Relaxed structures: Fm-3m ThP(100) on Pm-3m Ti3AlC(100)

1 cell of ThP(100) on 1 of Ti3AlC(100), with [01-1] along [010]; the film is strained by +0.6% and +0.6% in the plane and +0.1% along its normal. The learned potential PET-MAD placed the film on the substrate, for up to three pairs of terminations. DFT then relaxed up to 6 Å on each side of the interface, with the rest of the substrate held and the rest of the film rigid, and the same atoms of each slab alone.

The interface (3 Al, 3 C, 4 P, 4 Th and 9 Ti atoms), relaxed in r2SCAN+rVV10:
23
Lattice="4.163 0 0 0 4.163 0 0 0 34.56" pbc="T T F"
Ti 2.081 2.083 6.538
Al 0.003 0.002 6.621
Ti 0 2.081 8.561
C 2.082 2.081 8.552
Ti 2.085 4.162 8.563
Al 0.001 0.003 10.635
Ti 2.084 2.082 10.627
Ti 2.083 0.002 12.707
Ti 0.002 2.083 12.707
C 2.083 2.084 12.718
Al 0.001 0.003 14.785
Ti 2.083 2.084 14.804
Ti 2.083 0.003 16.799
Ti 0.001 2.084 16.799
C 2.083 2.085 16.947
P 0.001 0.004 18.811
Th 2.083 2.085 19.373
Th 0 0.005 22.228
P 2.081 2.087 22.256
P 0 0.005 25.118
Th 2.082 2.087 25.108
Th 0.006 0.001 27.887
P 2.09 2.082 28.095

The strained slab of Fm-3m ThP(100) alone (4 P and 4 Th atoms), relaxed in r2SCAN+rVV10:
8
Lattice="4.163 0 0 0 4.163 0 0 0 22.4" pbc="T T F"
P 0.003 0.012 6.75
Th 2.084 2.094 6.979
P 2.081 2.096 9.749
Th 0 0.014 9.774
Th 2.08 2.097 12.648
P 4.161 0.014 12.658
Th 0.003 0.011 15.427
P 2.087 2.092 15.636

The interface (3 Al, 3 C, 4 P, 4 Th and 9 Ti atoms), relaxed in r2SCAN+rVV10:
23
Lattice="4.163 0 0 0 4.163 0 0 0 35.84" pbc="T T F"
C 2.081 2.08 6.926
Ti 4.162 2.081 7.214
Ti 2.08 4.161 7.213
Al 4.162 0.001 9.113
Ti 2.08 2.081 9.143
C 2.078 2.08 11.198
Ti 4.159 2.078 11.209
Ti 2.083 4.162 11.21
Ti 2.08 2.079 13.291
Al 4.161 4.161 13.265
Ti 4.161 2.08 15.304
Ti 2.08 4.161 15.304
C 2.08 2.08 15.408
Al 4.161 4.162 17.152
Ti 2.079 2.081 17.544
P 2.077 2.084 20.107
Th 4.158 0.003 20.213
P 4.157 0.004 23.059
Th 2.076 2.086 23.063
Th 4.157 0.005 25.96
P 2.075 2.085 25.97
Th 2.081 2.081 28.739
P 0.002 0 28.947
